Relaxed structures: amorphous SiO2/HfO2 with an oxide layer of 75% Cs and 25% Sm

Each slab has the added oxide between SiO2 below and HfO2 above. Learned potentials melted, quenched and relaxed it. DFT then relaxed only its middle, for up to 12 steps.

A slab (Cs6Hf24O102Si24Sm2), relaxed in r2SCAN:
158
Lattice="10.5 0 0 0 10.5 0 0 0 30" pbc="T T F"
O 10.209 9.089 5.236
O 7.659 10.104 5.226
O 9.969 1.146 5.324
O 5.818 1.536 5.341
O 5.078 9.391 5.301
O 4.571 6.675 5.417
O 2.568 8.235 5.436
O 1.618 2.688 5.587
Si 6.171 0 5.802
O 4.926 4.071 5.788
O 2.42 5.132 5.828
Si 9.177 10.267 5.756
Si 4.148 8.184 5.891
O 7.561 3.459 5.976
Si 1.2 8.951 5.95
O 1.77 10.483 5.962
Si 0.911 1.338 6.093
Si 6.017 2.934 6.18
Si 4.015 5.354 6.205
Si 1.333 4.062 6.421
O 10.188 4.301 6.428
Si 8.727 3.839 7.065
O 0.701 8.116 7.254
O 6.209 0.022 7.432
O 9.097 10.41 7.396
O 4.386 8.223 7.513
O 0.667 1.459 7.692
O 5.759 2.565 7.751
O 4.184 5.686 7.814
O 1.819 3.884 7.943
O 8.077 5.046 7.926
O 8.884 2.545 8.038
Si 9.695 1.157 8.282
Si 5.887 1.155 8.542
Si 4.749 7.035 8.573
O 6.361 6.863 8.784
Si 0.97 7.788 8.789
O 4.412 0.868 9.149
O 1.134 6.159 9.059
O 2.281 8.74 9.108
Si 1.215 4.521 9.344
Si 7.29 5.485 9.265
O 6.927 1.449 9.703
O 10.28 3.815 9.743
O 9.835 1.056 9.864
O 6.519 4.215 9.936
O 10.443 8.347 9.92
O 4.213 7.461 10.051
Cs 7.682 9.146 10.073
O 8.425 6.098 10.268
Si 3.13 8.63 10.488
O 2.12 4.12 10.631
Si 4.131 1.007 10.737
Si 9.803 2.515 10.68
Si 6.7 2.839 10.969
O 2.719 1.624 11.143
O 3.973 9.88 11.127
O 8.317 2.56 11.26
O 5.315 1.904 11.436
O 2.055 8.089 11.579
Si 0.398 8.36 11.557
O 0.388 2.414 11.849
Si 1.943 2.922 11.808
Si 8.904 6.037 11.841
O 10.199 6.952 12.061
O 6.58 3.762 12.426
Cs 4.176 5.485 12.385
O 10.414 9.55 12.434
O 9.145 4.617 12.608
O 7.543 6.359 12.7
O 2.425 3.312 13.238
Si 7.594 4.728 13.268
Cs 7.98 0.405 13.422
Cs 2.936 0.429 14.3
O 5.124 6.68 14.526
O 7.457 4.582 14.817
O 5.41 9.462 14.844
Si 4.6 8.061 15.209
Cs 0.17 8.104 15.476
O 3.031 8.194 15.489
Cs 0.765 4.012 15.552
Sm 6.45 6.008 16.282
O 8.027 0.429 16.424
O 7.895 7.903 16.513
Hf 6.646 9.526 16.625
O 5.272 7.886 16.734
O 4.88 5.544 17.889
O 5.042 10.113 17.937
Sm 3.376 7.729 18.022
O 9.96 2.586 18.109
O 2.182 5.746 18.144
O 9.931 9.434 18.128
O 2.225 2.507 18.211
O 4.714 2.505 18.245
O 9.927 5.944 18.15
O 2.249 9.733 18.201
O 7.483 2.615 18.294
O 7.463 5.868 18.319
Hf 8.717 0.827 18.395
O 7.447 9.468 18.504
Hf 8.722 7.72 18.576
Hf 3.511 0.85 18.671
Hf 3.529 4.188 18.665
Hf 8.796 4.226 18.743
Hf 0.835 2.48 19.734
Hf 0.891 6.012 19.723
O 4.98 7.775 19.655
Hf 0.836 9.486 19.687
Hf 6.098 2.507 19.788
Hf 6.028 5.998 19.768
O 10.19 0.749 19.867
Hf 5.973 9.554 19.851
O 10.192 7.725 19.97
O 10.212 4.235 20.094
O 4.916 4.276 20.13
O 2.166 7.728 20.122
O 2.189 0.799 20.243
O 4.853 0.763 20.189
O 7.44 0.813 20.151
O 2.214 4.226 20.242
O 7.458 7.648 20.232
O 7.459 4.246 20.262
O 1.047 2.493 21.883
O 6.297 2.496 21.887
O 1.052 5.996 21.886
O 6.3 5.994 21.886
O 1.05 9.498 21.886
O 6.3 9.497 21.887
O 3.575 2.495 22.085
O 8.826 2.494 22.082
O 3.579 5.993 22.084
O 8.828 5.995 22.081
O 3.578 9.495 22.084
O 8.827 9.495 22.09
Hf 2.464 0.744 22.369
Hf 7.715 0.745 22.372
Hf 2.465 4.245 22.37
Hf 7.714 4.244 22.369
Hf 2.466 7.744 22.369
Hf 7.716 7.744 22.371
Hf 5.05 2.494 23.474
Hf 10.301 2.493 23.47
Hf 5.052 5.993 23.473
Hf 10.301 5.993 23.471
Hf 5.052 9.495 23.473
Hf 10.304 9.493 23.474
O 1.1 0.746 23.843
O 6.348 0.746 23.845
O 1.097 4.244 23.841
O 6.347 4.243 23.843
O 1.099 7.746 23.842
O 6.349 7.743 23.844
O 3.907 0.745 23.896
O 9.158 0.746 23.898
O 3.905 4.245 23.898
O 9.156 4.245 23.894
O 3.908 7.745 23.895
O 9.158 7.742 23.897

A slab (Cs6Hf24O102Si24Sm2), relaxed in r2SCAN:
158
Lattice="10.5 0 0 0 10.5 0 0 0 31" pbc="T T F"
O 7.376 3.233 5.351
O 6.539 0.26 5.759
Si 7.037 1.801 6.136
O 9.09 5.178 6.251
O 6.461 5.6 6.305
Si 7.638 4.477 6.392
O 8.537 1.467 6.664
O 10.352 9.984 6.721
O 4.227 7.091 6.765
O 6.605 8.215 6.824
O 0.634 2.072 6.944
O 5.668 2.308 6.876
O 10.481 7.232 6.979
Si 6.073 9.755 6.976
Si 5.798 6.813 7.134
O 4.453 9.65 7.113
O 2.06 8.692 7.246
Si 9.944 0.983 7.251
O 3.15 3.108 7.341
O 0.946 4.693 7.353
Si 10.15 5.696 7.377
Si 0.469 8.68 7.497
Si 3.575 8.362 7.583
Si 1.544 3.213 7.682
O 7.687 3.846 7.89
Si 4.573 2.698 8.002
O 6.627 10.364 8.392
O 5.784 6.479 8.741
O 9.738 0.863 8.851
O 5.279 3.87 8.917
O 9.519 5.755 8.87
O 4.537 1.378 8.958
O 0.088 8.867 9.079
O 3.736 7.984 9.172
O 1.504 2.949 9.27
Si 6.876 3.673 9.274
Si 5.978 0.838 9.523
O 6.985 2.119 9.764
Si 4.753 6.965 9.916
Si 10.323 10.275 9.873
O 7.477 4.777 10.305
Si 9.088 5.158 10.325
O 1.221 0.426 10.363
Si 1.874 1.915 10.539
O 9.704 3.693 10.708
O 3.875 5.865 10.726
O 5.607 0.197 10.92
O 5.556 7.82 11.038
O 3.334 1.521 11.096
O 9.302 10.18 11.125
O 9.523 6.175 11.498
O 1.281 2.654 11.837
Si 4.416 0.655 11.945
Si 10.292 3.154 12.13
Si 3.216 5.863 12.249
O 1.614 6.139 12.16
O 3.96 9.631 12.404
Si 8.78 0.392 12.49
Si 4.956 8.329 12.463
O 9.488 1.844 12.688
O 7.201 0.588 12.83
Si 0.09 6.002 12.795
O 3.516 4.513 13.018
O 4 7.125 13.017
O 4.759 1.499 13.242
O 10.296 4.377 13.179
O 6.256 8.628 13.397
O 8.902 9.761 13.697
O 10.286 6.925 14.008
Cs 1.448 9.737 14.018
Si 7.192 9.873 13.993
Cs 7.13 5.502 14.063
Hf 3.785 2.943 14.269
O 2.28 2.11 14.959
O 6.915 10.089 15.504
O 4.812 3.76 15.69
Cs 8.646 2.019 16.08
Cs 9.171 8.239 16.474
Cs 1.72 4.625 16.831
O 7.793 4.984 17.039
Cs 4.465 9.614 17.006
Sm 5.595 4.391 17.683
O 3.794 6.397 17.808
O 6.677 2.439 17.922
O 10.044 6.073 18.078
Si 8.929 4.897 18.202
O 9.614 3.448 18.538
O 1.664 8.252 19.35
O 5.289 8.255 19.521
O 4.94 0.522 19.611
O 1.648 0.566 19.579
O 8.624 1.001 19.558
O 4.803 3.121 19.593
O 8.122 5.332 19.593
Hf 3.457 6.958 19.625
O 8.605 7.957 19.567
Hf 6.636 1.746 19.721
O 1.725 3.062 19.67
O 5.326 5.679 19.75
O 1.71 5.752 19.765
Hf 10.476 1.875 19.905
Hf 0.09 7.072 19.873
Hf 3.3 1.823 20.167
Hf 6.847 7.094 20.16
O 6.949 3.245 21.076
Hf 1.675 9.625 21.104
Sm 8.64 9.732 21.109
Hf 1.653 4.426 21.231
O 3.384 8.52 21.242
Hf 5.112 9.622 21.196
O 10.251 3.27 21.319
Hf 5.069 4.39 21.27
Hf 8.579 4.409 21.347
O 0.061 8.483 21.347
O 0.019 0.648 21.59
O 6.691 0.563 21.589
O 3.338 3.217 21.643
O 3.446 5.746 21.597
O 10.284 5.795 21.554
O 6.755 8.435 21.587
O 3.344 0.529 21.706
O 6.901 5.751 21.768
O 8.611 4.663 23.35
O 1.614 4.658 23.356
O 5.108 4.659 23.354
O 1.608 9.909 23.352
O 5.117 9.911 23.351
O 8.607 9.911 23.353
O 5.113 1.934 23.546
O 8.611 1.939 23.537
O 1.613 7.184 23.548
O 5.111 7.186 23.544
O 8.61 7.187 23.545
O 1.61 1.934 23.552
Hf 3.36 0.822 23.835
Hf 6.863 0.819 23.835
Hf 10.358 0.822 23.836
Hf 3.361 6.069 23.84
Hf 6.86 6.071 23.835
Hf 10.36 6.073 23.835
Hf 1.611 3.407 24.94
Hf 5.113 3.404 24.937
Hf 8.611 3.406 24.932
Hf 1.611 8.656 24.936
Hf 5.112 8.655 24.935
Hf 8.61 8.656 24.936
O 3.36 4.697 25.314
O 6.859 4.696 25.305
O 10.359 4.699 25.307
O 3.361 9.949 25.304
O 6.86 9.948 25.311
O 10.356 9.949 25.308
O 3.362 2.256 25.363
O 6.865 2.255 25.36
O 10.356 2.258 25.363
O 3.362 7.508 25.363
O 6.859 7.505 25.362
O 10.361 7.507 25.361

A slab (Cs6Hf24O102Si24Sm2), relaxed in r2SCAN:
158
Lattice="10.5 0 0 0 10.5 0 0 0 30" pbc="T T F"
O 6.931 1.698 5.158
O 6.355 4.455 5.388
O 7.755 9.486 5.382
O 8.863 3.273 5.507
O 6.727 7.056 5.657
O 9.401 7.14 5.745
Si 7.271 3.165 5.802
Si 6.895 0.259 5.96
O 0.881 2.665 5.995
Si 8.002 7.991 6.044
O 5.298 10.439 5.962
O 4.234 6.1 6.072
Si 5.842 5.8 6.203
O 1.516 6.285 6.211
O 3.029 1.208 6.58
Si 10.006 3.238 6.644
O 3.01 3.944 6.602
Si 2.876 5.554 6.796
Si 10.464 6.344 6.751
Si 2.219 2.569 6.914
O 10.113 4.796 7.09
Si 4.367 0.51 7.165
O 7.133 3.147 7.415
O 7.339 0.576 7.518
O 8.03 8.326 7.629
O 6.109 5.636 7.79
O 9.803 2.257 7.963
O 5.075 1.674 8.068
O 4.183 9.731 8.128
O 10.271 7.116 8.175
Si 6.678 1.872 8.285
O 2.779 5.827 8.396
O 1.797 2.549 8.494
Si 8.895 7.682 8.834
Si 0.322 2.185 9.232
Si 6.455 6.244 9.226
O 5.799 7.729 9.227
Si 4.71 8.898 9.412
O 8.04 6.488 9.508
O 10.456 0.652 9.745
O 6.864 1.861 9.874
Si 2.722 6.565 9.877
O 9.284 8.765 9.948
O 3.418 8.07 9.967
O 5.976 5.183 10.316
O 0.106 3.171 10.443
O 5.482 9.991 10.384
O 1.27 6.561 10.495
Si 9.567 10.177 10.666
Si 6.537 0.626 10.899
O 3.518 5.556 10.961
O 8.049 0.104 11.186
Si 5.011 5.235 11.647
Sm 1.166 4.691 11.682
O 10.391 9.93 12.031
O 5.885 1.243 12.248
O 4.93 3.67 12.158
O 3.272 1.662 12.679
O 5.546 6.244 12.71
Si 4.779 2.265 12.901
Cs 8.257 7.59 12.898
Cs 8.339 3.12 13.013
O 0.569 1.854 13.198
O 10.144 5.397 13.208
Cs 3.52 8.23 13.271
Si 0.043 0.217 13.456
O 2.014 4.675 13.745
Si 2.07 1.484 13.769
O 1.608 10.404 13.991
O 9.331 0.046 14.416
O 5.084 2.32 14.501
Si 0.731 5.362 14.45
O 1.09 6.992 14.784
O 2.56 2.131 15.159
Si 4.083 1.879 15.768
O 0.07 4.623 15.756
O 4.185 0.294 16.041
Si 1.769 7.301 16.246
O 3.191 8.121 16.398
O 2.214 5.791 16.72
Cs 0.487 0.734 16.903
Cs 7.274 3.724 17.022
Cs 8.032 9.004 17.047
O 4.336 2.796 17.056
O 0.665 8.014 17.205
Hf 0.652 4.564 17.725
Hf 3.992 9.711 17.771
O 9.861 3.095 18.164
Sm 3.888 6.428 18.189
O 5.324 8.239 18.32
O 5.364 0.492 18.551
O 9.918 5.896 18.565
O 2.782 0.658 18.751
O 2.111 3.497 18.768
O 5.869 5.643 18.9
O 2.675 8.607 19.035
O 9.164 0.586 19.059
Hf 3.857 2.466 19.052
O 1.93 6.017 19.152
Hf 0.74 7.742 19.245
O 5.823 2.749 19.691
O 9.271 8.063 19.715
Hf 9.411 2.488 20.038
O 8.008 4.141 20.293
Hf 5.8 7.924 20.293
Hf 5.934 0.672 20.446
O 3.892 4.116 20.435
Hf 9.185 5.812 20.444
Hf 5.941 4.628 20.546
O 0.75 9.358 20.545
O 7.146 9.465 20.471
Hf 2.6 10.19 20.547
O 0.12 4.113 20.578
Hf 9.22 9.945 20.602
Hf 1.976 4.784 20.664
O 4.502 9.462 20.684
O 4.338 6.698 20.941
O 0.338 1.422 21.024
O 3.932 1.4 20.962
O 7.333 6.615 21.012
O 7.767 1.445 21.053
O 0.567 6.58 21.068
O 2.301 0.164 22.645
O 5.804 0.164 22.644
O 9.3 0.158 22.642
O 2.296 5.412 22.642
O 5.802 5.415 22.639
O 9.305 5.408 22.64
O 2.302 2.689 22.833
O 5.801 2.69 22.83
O 9.301 2.684 22.836
O 2.302 7.939 22.834
O 5.801 7.941 22.831
O 9.303 7.935 22.833
Hf 0.552 1.57 23.125
Hf 4.051 1.573 23.125
Hf 7.55 1.571 23.126
Hf 0.551 6.819 23.126
Hf 4.05 6.824 23.123
Hf 7.551 6.822 23.121
Hf 2.301 4.156 24.224
Hf 5.802 4.157 24.221
Hf 9.302 4.155 24.225
Hf 2.302 9.406 24.226
Hf 5.802 9.407 24.224
Hf 9.302 9.404 24.224
O 0.549 0.196 24.596
O 4.052 0.198 24.596
O 7.552 0.198 24.6
O 0.549 5.446 24.601
O 4.05 5.448 24.592
O 7.551 5.449 24.592
O 7.55 8.256 24.648
O 0.553 3.005 24.651
O 4.052 3.007 24.651
O 7.548 3.008 24.651
O 0.552 8.255 24.652
O 4.053 8.256 24.652

A slab (Cs6Hf24O102Si24Sm2), relaxed in r2SCAN:
158
Lattice="10.5 0 0 0 10.5 0 0 0 30" pbc="T T F"
O 0.493 5.216 5.006
O 2.573 7.153 5.194
O 10.473 7.84 5.449
O 10.097 2.412 5.61
Si 1.056 6.641 5.632
O 5.292 7.533 5.714
O 3.752 9.564 5.746
O 7.954 8.522 5.859
Si 0.107 3.94 5.998
Si 3.743 7.962 6.046
O 7.368 5.939 6.074
O 5.491 1.182 6.213
Si 6.806 7.455 6.329
O 10.063 10.273 6.336
Si 9.496 8.738 6.401
O 2.925 1.389 6.485
Si 4.159 0.345 6.638
O 8.011 1.134 6.746
Si 9.605 1.288 6.718
O 1.523 3.655 6.702
O 6.892 3.44 6.866
O 9.396 4.462 6.936
Si 6.64 1.864 7.144
Si 7.82 4.749 7.099
O 1.114 6.364 7.224
Si 2.595 2.684 7.376
O 3.295 7.754 7.61
O 3.906 3.559 7.695
O 6.683 7.696 7.941
O 9.544 8.254 7.963
O 10.08 1.79 8.212
O 5.128 5.672 8.163
O 4.412 10.347 8.175
Si 2.109 6.927 8.356
O 7.615 5.301 8.618
O 6.284 1.548 8.709
O 2.072 2.208 8.812
Si 4.027 4.717 8.816
Si 6.416 6.373 8.826
O 2.714 5.616 9.112
Si 10.21 7.68 9.308
O 1.317 7.942 9.311
Si 5.301 0.436 9.402
Si 0.552 2.151 9.433
O 10.076 6.086 9.552
O 0.09 3.565 10.065
O 5.991 9.685 10.121
O 4.498 4.015 10.222
O 6.284 6.981 10.323
O 0.27 0.951 10.494
O 4.49 1.318 10.491
O 9.563 8.517 10.494
Si 10.169 4.972 10.727
Si 4.194 2.735 11.184
Si 6.035 8.428 11.181
O 2.614 2.754 11.601
O 8.797 5.038 11.65
O 0.591 5.442 12.019
Si 9.044 8.602 11.998
O 7.452 8.716 12.017
Si 0.331 0.566 12.057
O 4.901 8.239 12.224
O 1.914 0.284 12.445
O 5.018 2.858 12.591
O 9.726 10.01 12.558
Si 2.047 1.904 12.858
O 0.387 2.009 12.927
Si 9.704 5.712 12.944
O 9.469 7.361 12.93
Cs 6.042 5.674 13.09
O 2.962 2.203 14.124
Si 4.615 2.559 14.195
O 9.429 5.042 14.32
Cs 8.458 2.404 14.53
Cs 3.389 9.275 14.508
O 5.395 1.344 14.88
O 4.853 3.854 15.126
Cs 7.798 9.006 15.32
Cs 1.591 4.693 16.175
O 10.005 7.607 16.355
O 10.056 0.155 16.513
Sm 5.242 2.558 17.068
O 2.146 9.122 17.238
O 3.233 2.193 17.38
Hf 0.164 8.874 17.544
Cs 8.366 5.588 17.618
O 7.543 2.145 17.762
Hf 9.267 1.031 18.079
O 2.813 6.597 18.17
O 8.422 9.515 18.249
Hf 3.417 8.515 18.634
O 10.333 2.627 18.655
Sm 2.02 1.732 19.089
O 5.367 7.995 19.084
O 0.336 0.011 19.165
O 5.497 3.566 19.203
O 0.246 7.427 19.27
O 6.081 0.448 19.526
O 1.527 4.178 19.536
O 3.372 10.309 19.624
Hf 7.177 9.05 19.712
Hf 7.166 2.479 19.805
Hf 1.873 6.125 19.822
O 7.92 7.179 20.004
O 8.6 1.135 20.147
O 8.433 3.938 20.22
O 3.007 7.824 20.468
Hf 10.335 3.669 20.6
Hf 4.69 0.457 20.942
O 3.493 2.151 20.852
Hf 4.57 3.835 21.021
O 3.453 5.468 20.966
Hf 4.844 7.123 21.04
Hf 9.634 7.455 20.997
Hf 10.086 0.121 21.057
O 8.568 9.252 21.186
O 0.303 5.635 21.334
O 0.574 1.961 21.41
O 5.996 2.168 21.497
O 5.901 5.477 21.503
O 0.577 8.935 21.545
O 5.693 9.031 21.467
O 4.668 0.281 23.136
O 9.918 0.279 23.132
O 4.668 3.785 23.138
O 9.919 3.78 23.128
O 4.667 7.281 23.139
O 9.917 7.279 23.129
O 1.948 0.278 23.335
O 7.197 0.278 23.322
O 1.949 3.777 23.332
O 7.198 3.778 23.323
O 1.948 7.28 23.334
O 7.194 7.276 23.33
Hf 0.835 2.027 23.617
Hf 6.083 2.027 23.613
Hf 0.836 5.528 23.614
Hf 6.081 5.525 23.621
Hf 0.834 9.027 23.617
Hf 6.083 9.028 23.616
Hf 3.422 0.278 24.724
Hf 8.669 0.275 24.714
Hf 3.42 3.777 24.724
Hf 8.671 3.775 24.713
Hf 3.42 7.278 24.725
Hf 8.672 7.274 24.715
O 2.275 2.028 25.149
O 4.718 2.031 25.09
O 7.524 2.025 25.137
O 9.966 2.03 25.088
O 2.275 5.528 25.145
O 4.718 5.529 25.1
O 7.525 5.524 25.143
O 9.967 5.525 25.085
O 2.276 9.028 25.148
O 4.72 9.03 25.094
O 7.526 9.029 25.138
O 9.967 9.024 25.088

A slab (Cs6Hf24O102Si24Sm2), relaxed in r2SCAN:
158
Lattice="10.5 0 0 0 10.5 0 0 0 30" pbc="T T F"
O 1.396 0.926 5.158
O 4.021 1.155 5.2
O 2.792 8.955 5.205
O 6.609 2.054 5.354
O 0.823 3.657 5.464
Si 2.76 0.124 5.618
O 9.337 1.757 5.606
O 4.731 3.863 5.728
O 4.261 6.503 5.655
Si 0.438 2.083 5.848
Si 5.057 2.26 5.886
Si 2.963 7.455 6.036
O 1.676 6.366 6.053
O 9.622 5.495 6.265
Si 7.914 2.068 6.359
Si 0.707 5.04 6.402
Si 5.08 5.308 6.453
O 6.716 5.609 6.466
Si 8.201 5.135 7.035
O 8.079 3.522 7.063
O 2.84 0.066 7.238
O 0.707 1.94 7.43
O 7.493 1.018 7.549
O 5.08 1.998 7.499
O 3.342 8.028 7.513
O 5.368 9.921 7.812
O 1.086 4.467 7.914
O 4.499 5.243 7.983
Si 3.788 9.513 8.006
Si 6.01 0.874 8.228
O 8.447 5.785 8.492
Si 0.792 3.009 8.633
O 9.835 8.031 9.218
O 9.847 2.594 9.359
Si 4.395 5.794 9.522
O 3.447 9.659 9.553
O 1.899 2.588 9.726
Si 9.216 6.569 9.665
O 6.039 1.091 9.834
O 3.562 7.13 9.926
O 5.805 6.124 10.23
O 3.613 4.6 10.275
O 9.21 10.387 10.354
Si 9.47 1.523 10.541
O 10.326 5.691 10.463
Si 10.197 9.036 10.462
O 1.071 9.854 10.563
Si 3.708 8.55 10.682
O 8.113 6.961 10.759
O 8.086 2.019 11.217
Si 6.596 1.387 11.331
Si 1.728 2.141 11.277
O 5.156 8.896 11.258
Si 6.797 6.446 11.482
O 0.168 1.802 11.618
O 10.426 7.951 11.711
O 2.626 0.889 11.751
Si 2.985 4.731 11.756
O 1.998 5.996 11.889
Si 0.338 6.317 11.933
O 2.79 8.723 12.002
O 5.737 2.564 12.095
Si 1.75 9.991 12.074
O 2.179 3.397 12.193
O 6.885 5.015 12.243
O 6.709 0.051 12.273
O 6.621 7.594 12.65
O 4.3 4.757 12.748
Si 5.921 9.121 12.673
Si 5.778 4.024 12.881
O 10.31 5.777 13.299
O 0.981 10.11 13.428
O 5.348 9.309 14.144
Cs 8.815 1.555 14.325
Cs 3.727 1.766 14.319
O 6.092 3.804 14.414
Cs 3.214 6.963 14.472
Cs 8.912 7.638 14.801
Cs 0.87 4.254 15.989
Cs 1.338 9.473 16.22
Hf 6.076 4.35 16.423
O 4.216 4.823 16.529
Sm 5.532 9.452 16.555
O 7.685 10.445 16.598
O 7.231 5.978 16.683
O 4.059 0.608 16.806
O 4.015 7.931 16.931
O 7.02 2.715 16.96
O 0.471 6.957 17.055
O 9.923 1.892 17.578
Hf 8.006 1.285 17.93
Sm 4.046 6.323 18.326
O 5.939 4.81 18.63
Hf 7.491 6.178 18.65
Hf 3.87 0.929 18.709
O 9.249 4.922 18.706
O 5.657 10.283 18.745
O 1.981 5.253 18.756
Hf 0.224 6.424 18.822
O 2.08 10.262 18.833
O 2.302 2.368 18.963
O 6.127 7.593 18.955
O 9.286 10.458 19.032
Hf 0.546 1.19 19.111
O 8.891 7.526 19.201
O 4.93 2.399 19.398
O 7.682 2.646 19.883
O 0.699 8 20.03
O 3.783 7.922 20.123
Hf 2.076 3.976 20.241
Hf 5.839 3.743 20.335
Hf 5.589 9.043 20.261
O 0.268 2.726 20.352
Hf 9.14 3.897 20.428
Hf 9.323 9.084 20.404
Hf 2.27 9.102 20.497
O 3.96 4.722 20.717
O 7.477 5.223 20.741
O 3.95 10.456 20.747
O 0.421 5.213 20.79
O 0.485 10.442 20.849
O 7.438 9.601 20.876
O 2.2 1.758 22.376
O 5.71 1.758 22.378
O 9.2 1.758 22.379
O 2.204 7.009 22.376
O 5.708 7.007 22.378
O 9.202 7.009 22.378
O 2.204 4.478 22.566
O 5.706 4.477 22.567
O 9.209 4.478 22.569
O 2.2 9.729 22.58
O 5.704 9.729 22.577
O 9.198 9.727 22.578
Hf 0.449 0.341 22.863
Hf 3.952 0.34 22.861
Hf 7.452 0.345 22.866
Hf 0.456 5.593 22.856
Hf 3.956 5.592 22.854
Hf 7.457 5.595 22.854
Hf 2.202 3.005 23.96
Hf 5.704 3.006 23.961
Hf 9.204 3.007 23.963
Hf 2.201 8.252 23.966
Hf 5.702 8.253 23.966
Hf 9.199 8.252 23.967
O 0.45 1.707 24.335
O 3.952 1.706 24.333
O 7.453 1.71 24.342
O 0.453 6.955 24.334
O 3.952 6.953 24.332
O 7.453 6.955 24.336
O 3.953 4.148 24.379
O 0.457 4.151 24.385
O 7.455 4.153 24.381
O 0.448 9.397 24.39
O 3.952 9.396 24.388
O 7.449 9.399 24.395

A slab (Cs6Hf24O102Si24Sm2), relaxed in r2SCAN:
158
Lattice="10.5 0 0 0 10.5 0 0 0 30" pbc="T T F"
O 7.506 3.908 5.028
O 5.923 6.235 5.218
O 10.264 2.8 5.306
Si 8.931 3.667 5.815
Si 6.281 4.722 5.79
O 3.517 6.931 5.847
O 1.143 0.468 5.936
O 2.437 2.69 5.942
O 4.933 3.802 5.862
O 5.306 8.948 5.86
O 9.44 5.187 6.124
Si 5.055 7.336 6.084
O 4.754 1.205 6.154
Si 0.943 2.064 6.221
O 1.452 8.335 6.342
Si 3.985 2.627 6.491
O 1.377 5.684 6.667
Si 4.836 10.209 6.819
Si 2.263 7.018 6.85
Si 1.723 9.815 6.921
O 8.547 2.899 7.197
O 3.308 9.922 7.246
O 6.855 5.044 7.279
Si 10.419 5.594 7.346
O 5.298 7.05 7.671
O 0.447 2.175 7.791
O 3.798 2.827 8.095
O 10.167 6.987 8.122
O 5.816 10.239 8.124
Si 6.586 6.3 8.263
O 7.691 7.498 8.328
O 1.031 9.946 8.342
Si 9.658 3 8.376
O 2.628 7.058 8.431
O 10.247 4.505 8.528
Si 9.062 7.544 9.153
Si 5.602 0.283 9.624
O 9.51 9.039 9.601
O 8.887 2.515 9.695
Si 4.152 2.779 9.691
O 5.538 1.911 9.77
O 6.552 5.766 9.809
Si 0.553 9.492 9.78
O 4.076 10.259 9.937
Si 2.361 7.022 10.011
O 4.216 4.298 10.197
O 8.946 6.581 10.44
O 1.328 8.206 10.38
O 6.838 10.233 10.51
O 2.008 5.553 10.613
O 1.179 0.276 10.699
O 3.104 1.956 10.702
Si 2.941 0.35 10.961
O 3.718 7.172 10.966
Si 7.613 5.855 11.06
Si 8.621 2.827 11.282
Si 3.478 5.214 11.356
O 8.056 4.335 11.515
O 9.437 0.013 11.688
Si 7.794 0.08 11.795
O 10.105 2.531 11.896
O 7.608 1.723 11.968
Si 0.172 1.007 12.149
O 3.103 9.796 12.14
O 7.153 6.764 12.299
Si 3.624 8.245 12.479
O 5.193 8.437 12.675
O 3.826 4.839 12.789
O 7.489 9.461 12.906
Cs 10.407 7.11 13.282
Si 6.639 8.059 13.279
O 1.065 0.823 13.366
O 2.671 7.5 13.421
O 6.73 7.676 14.783
Cs 6.969 4.746 15.107
Cs 2.621 4.294 15.492
O 10.42 8.047 15.67
Cs 9.753 0.218 15.908
Cs 2.834 7.922 16.462
Cs 5.173 1.969 16.571
O 4.923 5.576 17.048
O 0.886 5.638 17.169
O 8.262 5.968 17.152
Sm 6.436 7.751 17.223
O 5.071 9.693 17.187
Hf 9.959 7.081 17.271
O 8.237 8.972 17.626
O 3.028 3.726 18.682
O 0.166 8.379 18.699
O 9.913 3.588 18.813
O 6.498 3.706 18.782
O 6.595 0.99 18.938
O 3.168 1.072 18.855
Hf 4.717 5.017 18.935
O 9.847 0.748 19.02
O 2.943 6.205 19.03
Hf 1.244 4.881 19.09
O 6.535 6.277 19.065
Hf 4.792 10.295 19.055
Hf 8.239 4.833 19.182
O 9.932 6.06 19.23
Hf 8.137 10.138 19.317
Sm 1.401 10.125 19.369
O 3.427 8.907 19.484
O 6.232 8.94 19.534
Hf 9.976 2.269 20.462
Hf 3.049 2.392 20.452
Hf 6.479 2.36 20.518
O 1.259 3.415 20.553
O 4.747 3.526 20.624
Hf 2.903 7.384 20.636
Hf 10.157 7.518 20.603
O 8.471 8.645 20.626
O 8.23 3.433 20.708
Hf 6.702 7.403 20.681
O 4.801 0.924 20.97
O 8.201 0.919 21.038
O 1.273 1.015 21.047
O 1.275 6.073 20.977
O 8.242 6.093 21.029
O 4.788 6.456 20.973
O 1.282 8.638 21.018
O 3.02 2.092 22.704
O 6.521 2.096 22.704
O 10.021 2.091 22.706
O 3.019 7.34 22.689
O 6.517 7.344 22.688
O 10.023 7.34 22.692
O 3.02 4.81 22.889
O 6.522 4.815 22.891
O 10.024 4.81 22.887
O 3.019 10.065 22.896
O 6.521 10.069 22.899
O 10.019 10.065 22.895
Hf 1.27 0.679 23.187
Hf 4.77 0.679 23.187
Hf 8.271 0.68 23.189
Hf 1.272 5.927 23.17
Hf 4.77 5.926 23.17
Hf 8.274 5.927 23.168
Hf 3.021 3.342 24.287
Hf 6.522 3.344 24.286
Hf 10.023 3.344 24.286
Hf 3.019 8.586 24.278
Hf 6.519 8.587 24.278
Hf 10.02 8.588 24.279
O 1.273 7.291 24.647
O 4.769 7.289 24.646
O 8.268 7.292 24.642
O 1.274 2.045 24.663
O 4.771 2.045 24.662
O 8.271 2.047 24.663
O 1.27 4.489 24.705
O 4.77 4.488 24.703
O 8.274 4.489 24.701
O 1.268 9.732 24.709
O 4.768 9.731 24.707
O 8.271 9.733 24.711
